Relaxed structures from a DFT study of interstitial H in amorphous InGaZnO4 of low density (4.75 g/cm³)

They can include metastable forms and reference structures, such as a clean host or a free molecule. Learned potentials proposed many of the starting structures, and made any amorphous part.

A periodic cell (Ga24HIn24O96Zn24, charge +1), relaxed in r2SCAN:
169
Lattice="13.9776 0 0 0 13.9776 0 0 0 13.9776" pbc="T T T"
In 5.885 4.08 0.025
O 2.136 1.401 0.186
In 0.57 4.42 0.228
O 13.289 10.271 0.223
O 13.23 0.4 0.326
Zn 3.971 0.615 0.312
O 12.784 3.085 0.292
O 10.522 12.704 0.269
O 2.341 5.724 0.534
O 10.723 5.343 0.713
O 10.218 9.659 0.725
Ga 10.636 7.823 0.838
Ga 8.898 5.589 0.941
O 8.79 7.421 0.923
In 11.625 11.088 1.125
O 7.573 11.52 1.14
In 5.243 7.487 1.374
Zn 10.938 3.611 1.467
O 6.29 9.213 1.511
In 8.342 9.486 1.468
Ga 12.887 1.718 1.623
In 0.834 12.118 1.646
O 3.35 8.323 1.656
Ga 2.016 7.032 1.758
O 0.281 7.68 1.843
O 4.242 11.44 1.881
O 4.65 0.742 2.021
Ga 6.005 11.02 2.016
O 5.737 3.666 2.062
Zn 1.884 1.333 2.224
O 0.214 4.731 2.25
O 1.392 10.252 2.287
O 12.864 12.478 2.261
O 2.841 3.005 2.523
O 11.308 7.343 2.501
Ga 3.171 10.014 2.485
O 2.058 13.46 2.503
O 8.584 4.929 2.662
Ga 4.609 2.414 2.839
O 11.562 2.413 2.789
O 0.156 1.78 2.895
O 12.055 10.072 3.046
Zn 3.861 13.175 3.003
In 13.042 6.292 3.088
O 5.488 6.455 3.165
Ga 1.722 4.22 3.309
Zn 6.728 4.772 3.284
O 2.286 6.115 3.357
Zn 0.036 9.306 3.357
O 8.96 9.477 3.493
O 6.263 10.956 3.864
Ga 12.617 11.669 3.889
H 8.868 7.23 4.125
In 10.956 8.658 4.096
In 9.951 4.865 4.217
Ga 3.94 6.04 4.175
O 3.61 9.824 4.231
In 13.046 2.583 4.545
O 11.978 5.051 4.459
O 5.1 2.162 4.561
O 13.187 7.828 4.602
Ga 7.71 10.182 4.64
O 0.04 10.898 4.719
O 11.217 12.428 4.737
O 0.771 3.798 4.818
O 9.521 6.942 4.785
O 3.513 4.435 4.926
O 4.161 13.066 4.866
O 6.584 5.159 5.215
Zn 6.19 7.119 5.194
In 4.692 11.177 5.372
O 9.079 3.625 5.568
O 4.333 7.064 5.616
Zn 3.248 8.568 5.614
Zn 4.945 0.604 5.687
Zn 5.138 3.699 5.665
O 7.205 8.67 5.666
O 8.302 11.552 5.729
Zn 11.804 13.848 5.719
O 13.279 0.943 5.889
Zn 10.183 11.337 5.885
O 10.456 9.368 6.035
Zn 1.97 4.499 6.099
O 6.837 0.481 6.198
O 11.86 3.112 6.348
Zn 12.345 4.952 6.457
O 1.591 8.722 6.538
Zn 0.374 10.505 6.468
In 13.865 7.554 6.622
In 8.901 8.047 6.644
Zn 9.996 2.395 6.694
Ga 7.363 12.785 6.726
In 7.664 4.414 6.894
O 0.266 5.537 6.958
O 4.013 9.813 7.042
O 5.865 11.779 7.054
O 10.66 0.616 7.176
O 5.864 3.506 7.506
O 8.524 6.17 7.512
O 13.098 9.227 7.548
O 4.503 1.275 7.662
O 10.646 11.729 7.721
In 12.583 1.681 7.833
O 2.609 4.419 7.901
O 1.371 11.091 7.972
In 6.785 1.425 8.064
O 11.665 5.858 8.051
Ga 2.503 9.547 8.11
O 8.499 2.795 8.194
Zn 3.987 3.17 8.236
In 11.207 9.775 8.256
O 8.109 13.466 8.286
Zn 4.868 11.05 8.38
Ga 9.919 13.305 8.368
Ga 0.906 4.573 8.527
O 9.857 8.2 8.546
O 0.217 2.845 8.67
Ga 9.975 6.33 8.662
O 13.416 0.137 9.038
O 11.255 2.782 9.2
O 2.644 13.659 9.346
Ga 4.131 0.746 9.41
O 1.54 8.636 9.395
Zn 0.03 9.867 9.423
Ga 2.121 11.938 9.478
O 3.523 10.734 9.58
In 1.125 1.201 9.679
Ga 9.521 3.246 9.7
In 12.112 4.583 9.816
O 5.903 0.815 9.946
O 0.056 5.412 9.901
O 12.265 10.528 9.864
O 3.137 2.257 9.967
O 9.866 5.069 9.977
O 10.542 13.435 10.059
In 12.504 12.602 10.16
O 0.677 11.628 10.53
Zn 2.029 8.132 11.138
O 8.884 2.417 11.21
Zn 9.629 0.496 11.396
Zn 0.971 5.532 11.568
O 2.723 6.469 11.644
O 1.158 1.044 11.703
O 11.835 4.235 11.863
In 6.389 0.786 11.981
O 11.384 1.022 12.198
In 2.862 2.376 12.18
O 12.68 12.45 12.223
O 1.415 3.858 12.436
O 0.922 9.069 12.357
O 8.129 13.719 12.441
O 4.373 0.744 12.473
In 0.298 11.071 12.508
Ga 11.604 2.712 12.829
O 4.189 3.907 12.814
Ga 8.535 3.063 12.963
Ga 3.502 5.619 13.063
Zn 11.841 5.745 13.051
O 13.817 6.11 13.135
O 6.862 2.36 13.219
Ga 0.905 0.291 13.323
O 11.66 7.646 13.345
Ga 11.819 13.615 13.312
O 1.343 12.504 13.627
O 7.914 4.716 13.651
O 5.154 6.15 13.842
In 13.65 8.19 13.772
O 10.052 2.716 13.897
Zn 8.588 12.68 13.971

A periodic cell (Ga24HIn24O96Zn24, charge +1), relaxed in HSE06:
169
Lattice="13.9776 0 0 0 13.9776 0 0 0 13.9776" pbc="T T T"
In 5.886 4.086 0.012
O 2.154 1.371 0.183
In 0.548 4.452 0.221
O 13.249 10.238 0.175
O 13.237 0.416 0.327
Zn 3.979 0.583 0.309
O 12.78 3.093 0.282
O 10.537 12.685 0.26
O 2.323 5.745 0.515
O 10.722 5.326 0.728
O 10.204 9.665 0.729
Ga 10.632 7.838 0.826
Ga 8.906 5.589 0.946
O 8.796 7.418 0.913
In 11.632 11.071 1.112
O 7.56 11.5 1.131
In 5.223 7.483 1.365
Zn 10.915 3.578 1.474
O 6.283 9.196 1.479
In 8.33 9.474 1.454
Ga 12.902 1.739 1.617
O 3.346 8.318 1.691
In 0.856 12.14 1.677
Ga 2.004 7.03 1.758
O 0.273 7.672 1.815
O 4.24 11.427 1.88
O 4.654 0.744 2.02
O 5.75 3.658 2.041
Ga 5.998 10.995 2.005
Zn 1.909 1.337 2.219
O 0.205 4.757 2.24
O 12.877 12.451 2.243
O 1.384 10.262 2.279
O 2.854 3.014 2.536
O 11.31 7.369 2.49
Ga 3.159 10.018 2.495
O 2.072 13.466 2.536
O 8.601 4.923 2.667
Ga 4.624 2.416 2.832
O 11.589 2.399 2.797
O 0.18 1.8 2.877
O 12.037 10.081 3.045
Zn 3.881 13.176 3.013
In 13.026 6.308 3.085
O 5.483 6.439 3.138
Ga 1.704 4.217 3.291
Zn 6.734 4.774 3.268
O 2.293 6.096 3.34
Zn 0.024 9.32 3.357
O 8.931 9.468 3.475
O 6.24 10.919 3.855
Ga 12.606 11.674 3.881
H 8.835 7.271 4.14
In 10.924 8.672 4.068
In 9.927 4.903 4.245
Ga 3.945 6.032 4.154
O 3.567 9.874 4.251
O 11.934 5.127 4.468
O 5.117 2.172 4.552
In 13.092 2.519 4.558
O 13.219 7.83 4.586
Ga 7.698 10.18 4.635
O 0.021 10.912 4.723
O 11.213 12.43 4.73
O 0.769 3.794 4.808
O 9.494 6.968 4.781
O 3.53 4.448 4.939
O 4.182 13.067 4.878
O 6.603 5.162 5.212
Zn 6.19 7.113 5.215
In 4.694 11.185 5.38
O 9.111 3.676 5.627
O 4.328 7.082 5.574
Zn 3.253 8.587 5.617
Zn 4.947 0.622 5.69
Zn 5.154 3.707 5.662
O 7.216 8.67 5.672
O 8.289 11.571 5.692
Zn 11.766 13.841 5.748
O 13.281 0.896 5.895
Zn 10.165 11.335 5.869
O 10.449 9.365 6.005
Zn 1.977 4.496 6.087
O 6.829 0.48 6.227
O 11.91 3.09 6.325
Zn 12.339 4.949 6.444
Zn 0.392 10.512 6.468
In 13.884 7.565 6.595
In 8.906 8.06 6.646
O 1.598 8.728 6.551
Zn 10.034 2.433 6.745
Ga 7.362 12.782 6.731
In 7.659 4.433 6.913
O 0.25 5.553 6.957
O 4.02 9.806 7.055
O 5.881 11.754 7.052
O 10.671 0.62 7.208
O 5.867 3.525 7.511
O 8.498 6.198 7.524
O 13.097 9.215 7.536
O 4.505 1.299 7.681
O 10.623 11.713 7.708
In 12.609 1.667 7.83
O 2.59 4.415 7.899
O 1.384 11.091 7.988
In 6.777 1.435 8.071
O 11.627 5.833 8.053
Ga 2.513 9.549 8.122
O 8.477 2.802 8.21
In 11.221 9.783 8.246
Zn 3.989 3.195 8.272
O 8.118 13.455 8.281
Zn 4.912 10.999 8.393
Ga 9.922 13.289 8.379
Ga 0.884 4.553 8.507
O 9.872 8.214 8.531
O 0.251 2.802 8.638
Ga 9.956 6.341 8.665
O 13.415 0.139 9.068
O 11.237 2.813 9.147
Ga 4.134 0.754 9.417
O 1.56 8.644 9.408
Zn 0.047 9.881 9.412
O 2.654 13.658 9.363
Ga 2.142 11.931 9.497
O 3.547 10.737 9.589
In 1.133 1.187 9.692
Ga 9.508 3.257 9.703
In 12.074 4.596 9.815
O 12.278 10.549 9.837
O 5.909 0.816 9.946
O 0.034 5.352 9.896
O 3.144 2.254 9.989
O 9.835 5.082 9.979
O 10.545 13.413 10.068
In 12.508 12.603 10.179
O 0.704 11.61 10.552
O 8.907 2.422 11.215
Zn 2.058 8.147 11.154
Zn 9.627 0.483 11.403
Zn 0.972 5.503 11.553
O 2.716 6.454 11.634
O 1.169 1.046 11.71
O 11.797 4.224 11.851
In 6.389 0.782 11.977
O 11.373 1.016 12.222
In 2.868 2.37 12.194
O 12.719 12.47 12.228
O 0.95 9.067 12.385
O 8.113 13.713 12.443
O 4.389 0.738 12.472
O 1.433 3.856 12.47
In 0.315 11.063 12.525
Ga 11.587 2.71 12.834
O 4.191 3.902 12.817
Ga 8.53 3.072 12.956
Ga 3.49 5.608 13.055
Zn 11.815 5.732 13.053
O 13.795 6.103 13.105
O 6.855 2.378 13.179
Ga 0.907 0.283 13.323
O 11.652 7.638 13.341
Ga 11.835 13.611 13.322
O 7.913 4.716 13.663
In 13.642 8.176 13.749
O 1.331 12.498 13.655
O 5.137 6.149 13.84
O 10.036 2.71 13.897
Zn 8.595 12.667 13.971

A periodic cell (Ga24HIn24O96Zn24, charge -1), relaxed in r2SCAN:
169
Lattice="13.9776 0 0 0 13.9776 0 0 0 13.9776" pbc="T T T"
Zn 8.572 12.676 0.006
In 5.875 4.118 0.063
O 2.158 1.371 0.206
In 0.544 4.423 0.19
O 13.243 10.266 0.203
O 13.252 0.357 0.345
Zn 4.011 0.592 0.3
O 12.789 3.051 0.26
O 10.518 12.689 0.254
O 2.305 5.741 0.531
O 10.74 5.271 0.729
O 10.154 9.675 0.719
Ga 10.627 7.859 0.836
Ga 8.922 5.584 0.949
O 8.805 7.412 0.881
In 11.584 11.061 1.157
O 7.54 11.553 1.162
O 6.213 9.257 1.267
Zn 10.832 3.534 1.527
In 8.269 9.446 1.486
Ga 12.928 1.726 1.602
In 5.387 7.391 1.614
In 0.806 12.049 1.645
O 0.297 7.63 1.839
Ga 2.046 6.971 1.851
O 3.426 8.223 1.908
O 4.175 11.398 1.914
O 6.012 3.263 1.953
Ga 5.951 10.99 1.966
O 4.551 0.652 2.052
Zn 1.925 1.293 2.246
O 0.137 4.692 2.199
O 1.363 10.161 2.215
O 12.841 12.415 2.274
O 11.293 7.332 2.485
O 2.881 2.989 2.589
O 8.636 4.833 2.629
Ga 3.133 9.964 2.572
O 1.955 13.415 2.578
O 5.076 5.651 2.703
O 11.561 2.299 2.759
Ga 4.657 2.356 2.805
O 0.217 1.925 2.852
Zn 3.766 13.093 3.045
In 13.016 6.27 3.081
H 6.897 7.474 3.094
O 12.014 10.01 3.081
Zn 6.74 4.602 3.193
Ga 1.59 4.115 3.259
Zn 0.013 9.252 3.348
O 2.169 5.981 3.427
O 8.967 9.645 3.46
O 6.176 10.824 3.833
Ga 12.585 11.607 3.911
Ga 3.917 5.904 4.09
In 10.801 8.623 4.098
In 9.888 5.112 4.268
O 11.988 4.934 4.393
O 3.315 10.053 4.375
In 12.963 2.649 4.516
O 5.093 2.207 4.554
O 13.283 7.771 4.579
Zn 6.472 7.244 4.695
Ga 7.697 10.22 4.651
O 0.05 10.866 4.694
O 11.218 12.458 4.718
O 0.752 3.755 4.838
O 4.187 13.089 4.89
O 4.572 7.338 4.962
O 6.644 5.205 5.094
O 9.847 6.997 5.06
O 3.562 4.567 5.25
In 4.697 11.185 5.393
O 9.105 3.725 5.575
Zn 5.224 3.755 5.632
Zn 3.347 8.543 5.596
O 8.245 11.71 5.622
Zn 4.911 0.663 5.687
O 7.244 8.767 5.728
Zn 11.788 13.889 5.689
O 13.254 0.991 5.849
Zn 10.11 11.431 5.864
O 10.437 9.51 6.05
Zn 1.893 4.541 6.121
O 6.8 0.554 6.211
O 11.853 3.143 6.389
Zn 12.274 5.001 6.426
Zn 0.494 10.474 6.416
In 13.916 7.543 6.577
In 8.932 8.036 6.626
O 1.701 8.631 6.565
Zn 9.989 2.467 6.686
Ga 7.331 12.859 6.723
In 7.663 4.511 6.854
O 0.227 5.524 6.974
O 4.105 9.72 7.099
O 5.854 11.821 7.069
O 10.645 0.667 7.155
O 5.892 3.549 7.505
O 13.17 9.231 7.502
O 4.456 1.352 7.645
O 8.426 6.228 7.637
O 10.644 11.801 7.696
In 12.578 1.705 7.823
O 1.462 11.06 7.938
O 2.572 4.466 7.96
In 6.782 1.515 8.06
O 11.635 5.834 8.065
Ga 2.564 9.495 8.124
In 11.237 9.808 8.13
O 8.508 2.842 8.185
Zn 3.962 3.227 8.162
O 8.098 13.521 8.278
Zn 4.907 11.019 8.394
Ga 9.911 13.36 8.351
O 9.919 8.221 8.53
Ga 0.868 4.573 8.556
O 0.211 2.836 8.692
Ga 9.958 6.356 8.673
O 13.413 0.143 9.022
O 11.261 2.785 9.23
O 2.648 13.657 9.321
Ga 4.108 0.789 9.385
O 1.567 8.642 9.421
Zn 0.047 9.871 9.37
Ga 2.156 11.923 9.469
O 3.567 10.734 9.609
In 1.117 1.197 9.702
Ga 9.523 3.269 9.694
In 12.088 4.603 9.842
O 12.276 10.545 9.775
O 5.886 0.843 9.913
O 0.035 5.428 9.926
O 3.11 2.263 9.989
O 9.861 5.09 9.998
O 10.532 13.462 10.049
In 12.485 12.604 10.123
O 0.696 11.606 10.503
O 8.901 2.424 11.201
Zn 2.035 8.134 11.167
Zn 9.633 0.511 11.407
Zn 1.011 5.525 11.567
O 1.187 0.993 11.719
O 2.744 6.477 11.677
In 6.393 0.802 11.945
O 11.794 4.236 11.882
O 11.387 1.013 12.217
In 2.862 2.388 12.199
O 12.68 12.451 12.187
O 1.348 3.808 12.397
O 0.934 9.071 12.385
O 8.121 13.725 12.442
O 4.382 0.739 12.467
In 0.279 11.062 12.49
Ga 11.569 2.712 12.848
Ga 8.514 3.09 12.944
O 4.144 3.936 12.884
O 6.819 2.432 13.095
Ga 3.554 5.696 13.133
Zn 11.832 5.734 13.091
O 13.81 6.113 13.099
Ga 0.927 0.263 13.346
Ga 11.832 13.596 13.316
O 11.673 7.645 13.366
O 1.341 12.466 13.634
O 7.921 4.734 13.651
In 13.671 8.175 13.802
O 10.007 2.677 13.899
O 5.2 6.21 13.867

A periodic cell (Ga24HIn24O96Zn24, charge -1), relaxed in HSE06:
169
Lattice="13.9776 0 0 0 13.9776 0 0 0 13.9776" pbc="T T T"
In 5.871 4.117 0.043
Zn 8.579 12.67 0
O 2.162 1.345 0.204
In 0.529 4.451 0.192
O 13.215 10.236 0.167
O 10.532 12.665 0.246
O 13.242 0.378 0.347
Zn 3.996 0.558 0.302
O 12.78 3.067 0.251
O 2.298 5.754 0.512
O 10.728 5.273 0.729
O 10.151 9.668 0.735
Ga 10.627 7.855 0.83
Ga 8.918 5.588 0.95
O 8.807 7.412 0.88
In 11.596 11.039 1.148
O 7.524 11.538 1.137
O 6.209 9.249 1.258
Zn 10.785 3.526 1.539
In 8.258 9.446 1.46
Ga 12.92 1.756 1.595
In 5.368 7.394 1.587
In 0.83 12.064 1.68
Ga 2.038 6.972 1.838
O 0.295 7.623 1.805
O 5.991 3.283 1.935
O 3.42 8.225 1.907
O 4.174 11.391 1.914
O 4.569 0.651 2.047
Ga 5.947 10.982 1.959
Zn 1.921 1.301 2.246
O 0.145 4.713 2.196
O 1.364 10.177 2.24
O 12.854 12.379 2.262
O 11.306 7.354 2.482
O 2.884 2.987 2.595
O 8.663 4.822 2.631
Ga 3.134 9.962 2.578
O 1.97 13.425 2.597
O 5.102 5.684 2.71
O 0.211 1.932 2.84
O 11.569 2.311 2.768
Ga 4.662 2.353 2.799
In 13.016 6.282 3.085
H 6.889 7.499 3.083
O 11.999 10.008 3.093
Zn 3.786 13.104 3.051
Zn 6.753 4.606 3.182
Ga 1.596 4.122 3.253
O 2.191 5.975 3.402
Zn 0.012 9.256 3.368
O 8.929 9.663 3.433
O 6.166 10.842 3.826
Ga 12.577 11.603 3.908
Ga 3.925 5.902 4.084
In 10.728 8.646 4.053
In 9.88 5.13 4.289
O 11.966 4.981 4.4
O 3.348 10.046 4.378
O 5.107 2.208 4.543
In 12.991 2.615 4.522
O 13.39 7.741 4.569
Ga 7.68 10.236 4.645
Zn 6.463 7.249 4.698
O 0.033 10.878 4.712
O 11.217 12.46 4.71
O 0.75 3.757 4.826
O 4.183 13.091 4.904
O 9.794 7.028 5.021
O 4.568 7.305 5.004
O 6.655 5.191 5.093
O 3.561 4.556 5.227
In 4.699 11.199 5.396
Zn 5.228 3.759 5.625
O 9.134 3.768 5.626
Zn 3.373 8.55 5.613
O 8.237 11.727 5.603
Zn 4.91 0.673 5.691
O 7.252 8.784 5.726
Zn 11.75 13.891 5.703
O 13.249 0.963 5.845
Zn 10.099 11.429 5.849
O 10.435 9.507 6.025
Zn 1.901 4.526 6.115
O 6.79 0.553 6.24
O 11.89 3.125 6.372
Zn 12.281 4.992 6.423
Zn 0.503 10.474 6.428
In 13.958 7.543 6.566
In 8.931 8.051 6.618
O 1.72 8.639 6.582
Zn 10.016 2.497 6.733
Ga 7.331 12.857 6.729
In 7.655 4.526 6.865
O 0.224 5.529 6.98
O 4.115 9.718 7.115
O 5.863 11.806 7.065
O 10.654 0.669 7.181
O 5.895 3.56 7.505
O 13.174 9.208 7.494
O 8.418 6.247 7.629
O 4.455 1.367 7.666
O 10.626 11.786 7.684
In 12.6 1.69 7.815
O 2.56 4.457 7.958
O 1.474 11.059 7.958
In 6.771 1.526 8.066
O 11.61 5.821 8.065
Ga 2.576 9.499 8.137
In 11.25 9.809 8.108
O 8.487 2.848 8.201
Zn 3.969 3.243 8.197
O 8.107 13.51 8.275
Zn 4.954 10.973 8.407
Ga 9.914 13.344 8.358
Ga 0.855 4.544 8.543
O 9.926 8.233 8.508
O 0.244 2.791 8.661
Ga 9.944 6.369 8.668
O 13.407 0.14 9.046
O 11.246 2.815 9.181
O 2.652 13.653 9.341
Ga 4.107 0.792 9.395
O 1.59 8.649 9.434
Zn 0.064 9.879 9.362
Ga 2.176 11.913 9.492
O 3.595 10.743 9.622
In 1.119 1.177 9.715
Ga 9.513 3.282 9.694
O 12.287 10.563 9.739
In 12.055 4.616 9.838
O 5.887 0.846 9.916
O 0.018 5.365 9.924
O 3.11 2.255 10.012
O 9.836 5.105 9.993
In 12.483 12.6 10.137
O 10.533 13.442 10.055
O 0.722 11.584 10.528
O 8.922 2.435 11.205
Zn 2.063 8.15 11.185
Zn 9.627 0.504 11.408
Zn 1.007 5.498 11.559
O 1.185 0.995 11.728
O 2.736 6.464 11.665
In 6.384 0.799 11.946
O 11.758 4.226 11.867
O 11.365 1.009 12.245
In 2.859 2.38 12.211
O 12.709 12.467 12.189
O 1.363 3.804 12.434
O 0.954 9.071 12.409
O 8.102 13.723 12.439
O 4.389 0.732 12.472
In 0.291 11.056 12.508
Ga 11.551 2.714 12.854
Ga 8.506 3.101 12.935
O 4.145 3.928 12.877
O 6.814 2.447 13.058
Ga 3.544 5.682 13.118
Zn 11.81 5.726 13.083
O 13.791 6.105 13.077
Ga 0.914 0.259 13.349
Ga 11.838 13.591 13.322
O 11.665 7.64 13.359
O 7.911 4.735 13.659
O 1.319 12.465 13.664
In 13.662 8.162 13.782
O 9.987 2.683 13.902
O 5.185 6.202 13.86

A periodic cell (Ga24HIn24O96Zn24, charge +1), relaxed in r2SCAN:
169
Lattice="13.9776 0 0 0 13.9776 0 0 0 13.9776" pbc="T T T"
In 5.887 4.076 0.007
O 2.139 1.394 0.17
In 0.581 4.395 0.209
O 13.252 10.247 0.211
O 13.241 0.364 0.341
Zn 3.973 0.61 0.298
O 12.805 3.065 0.281
O 10.524 12.673 0.277
O 2.35 5.723 0.51
O 10.72 5.315 0.735
O 10.211 9.623 0.793
Ga 8.895 5.561 0.938
O 8.797 7.398 0.939
Ga 10.657 7.782 0.919
O 7.565 11.507 1.125
In 11.614 11.056 1.159
In 8.273 9.454 1.278
In 5.22 7.46 1.358
O 6.239 9.217 1.423
Zn 10.875 3.578 1.519
Ga 12.898 1.712 1.617
In 0.821 12.141 1.637
Ga 2.026 7.015 1.747
O 3.346 8.321 1.655
O 0.294 7.668 1.861
O 4.227 11.444 1.861
O 4.681 0.73 1.998
O 5.759 3.667 2.046
Ga 5.985 11.011 1.998
Zn 1.888 1.342 2.212
O 0.271 4.7 2.232
O 1.379 10.256 2.22
O 12.852 12.419 2.279
O 2.878 2.993 2.505
O 11.373 7.288 2.541
Ga 3.151 10.02 2.46
O 2.062 13.468 2.486
O 8.611 4.889 2.651
Ga 4.643 2.403 2.816
O 11.566 2.359 2.775
O 0.17 1.794 2.888
Zn 3.866 13.185 2.981
In 13.1 6.218 3.095
O 5.511 6.45 3.147
O 12.011 10.01 3.106
Ga 1.772 4.203 3.31
Zn 6.762 4.767 3.273
O 2.319 6.104 3.341
Zn 0.062 9.287 3.311
O 8.714 9.363 3.448
H 8.702 8.416 3.707
O 6.177 10.948 3.854
Ga 12.609 11.614 3.913
Ga 3.971 6.036 4.167
O 3.515 9.856 4.227
In 9.914 5.119 4.267
In 11.195 8.484 4.286
O 11.996 4.997 4.437
O 5.118 2.165 4.542
In 13.032 2.62 4.526
O 13.263 7.76 4.644
Ga 7.571 10.207 4.725
O 0.058 10.843 4.7
O 11.229 12.447 4.716
O 0.787 3.809 4.803
O 9.664 7.097 4.844
O 3.522 4.437 4.923
O 4.121 13.103 4.856
O 6.59 5.155 5.206
Zn 6.234 7.107 5.202
In 4.594 11.21 5.368
O 9.129 3.742 5.58
O 4.364 7.078 5.593
Zn 3.255 8.558 5.599
O 8.292 11.616 5.637
Zn 4.926 0.626 5.686
Zn 5.154 3.698 5.651
O 7.191 8.687 5.721
Zn 11.808 13.885 5.677
O 13.288 0.963 5.862
Zn 10.169 11.388 5.866
O 10.466 9.458 6.04
Zn 1.975 4.49 6.101
O 6.821 0.5 6.178
O 11.886 3.118 6.367
Zn 12.323 4.965 6.446
Zn 0.393 10.466 6.455
Zn 10.014 2.446 6.648
In 8.954 8.014 6.597
O 1.613 8.691 6.558
In 13.904 7.515 6.705
Ga 7.349 12.809 6.696
In 7.671 4.427 6.903
O 0.269 5.501 6.972
O 4.005 9.825 7.018
O 5.876 11.758 7.007
O 10.65 0.647 7.138
O 5.868 3.5 7.496
O 13.1 9.217 7.533
O 8.47 6.19 7.562
O 4.498 1.27 7.653
O 10.628 11.765 7.705
In 12.588 1.678 7.82
O 2.617 4.415 7.902
O 11.66 5.866 8.046
O 1.377 11.083 7.961
In 6.791 1.435 8.053
Ga 2.511 9.541 8.112
O 8.507 2.792 8.183
Zn 3.993 3.165 8.23
In 11.196 9.8 8.215
Ga 9.915 13.345 8.341
O 8.099 13.475 8.258
Zn 4.886 11.041 8.353
Ga 0.911 4.539 8.534
O 9.878 8.205 8.521
O 0.238 2.813 8.662
Ga 9.963 6.338 8.657
O 13.416 0.122 9.018
O 11.269 2.776 9.21
O 2.656 13.641 9.343
Ga 4.137 0.737 9.401
O 1.53 8.636 9.391
Zn 0.023 9.88 9.408
Ga 2.127 11.921 9.476
O 3.54 10.721 9.557
In 1.129 1.174 9.668
Ga 9.529 3.24 9.686
In 12.099 4.589 9.821
O 12.254 10.542 9.831
O 5.91 0.81 9.932
O 0.052 5.396 9.893
O 3.142 2.244 9.958
O 9.871 5.066 9.968
O 10.536 13.468 10.035
In 12.486 12.608 10.146
O 0.684 11.609 10.527
Zn 2.013 8.129 11.136
O 8.886 2.415 11.201
Zn 9.634 0.504 11.393
Zn 0.962 5.533 11.561
O 2.718 6.464 11.621
O 1.154 1.036 11.693
O 11.823 4.231 11.871
In 6.391 0.784 11.968
O 11.378 1.012 12.226
In 2.866 2.365 12.161
O 12.668 12.442 12.207
O 1.432 3.859 12.415
O 0.91 9.056 12.363
O 8.131 13.716 12.437
O 4.375 0.734 12.456
In 0.277 11.057 12.505
Ga 11.599 2.711 12.846
O 4.195 3.896 12.793
Ga 8.536 3.061 12.951
Ga 3.501 5.606 13.033
Zn 11.831 5.727 13.078
O 13.813 6.097 13.136
O 6.864 2.354 13.208
Ga 0.906 0.282 13.311
Ga 11.822 13.594 13.322
O 11.647 7.627 13.395
O 7.913 4.718 13.627
O 1.333 12.492 13.614
O 5.156 6.145 13.808
In 13.641 8.173 13.78
O 10.04 2.711 13.904
Zn 8.597 12.693 13.969
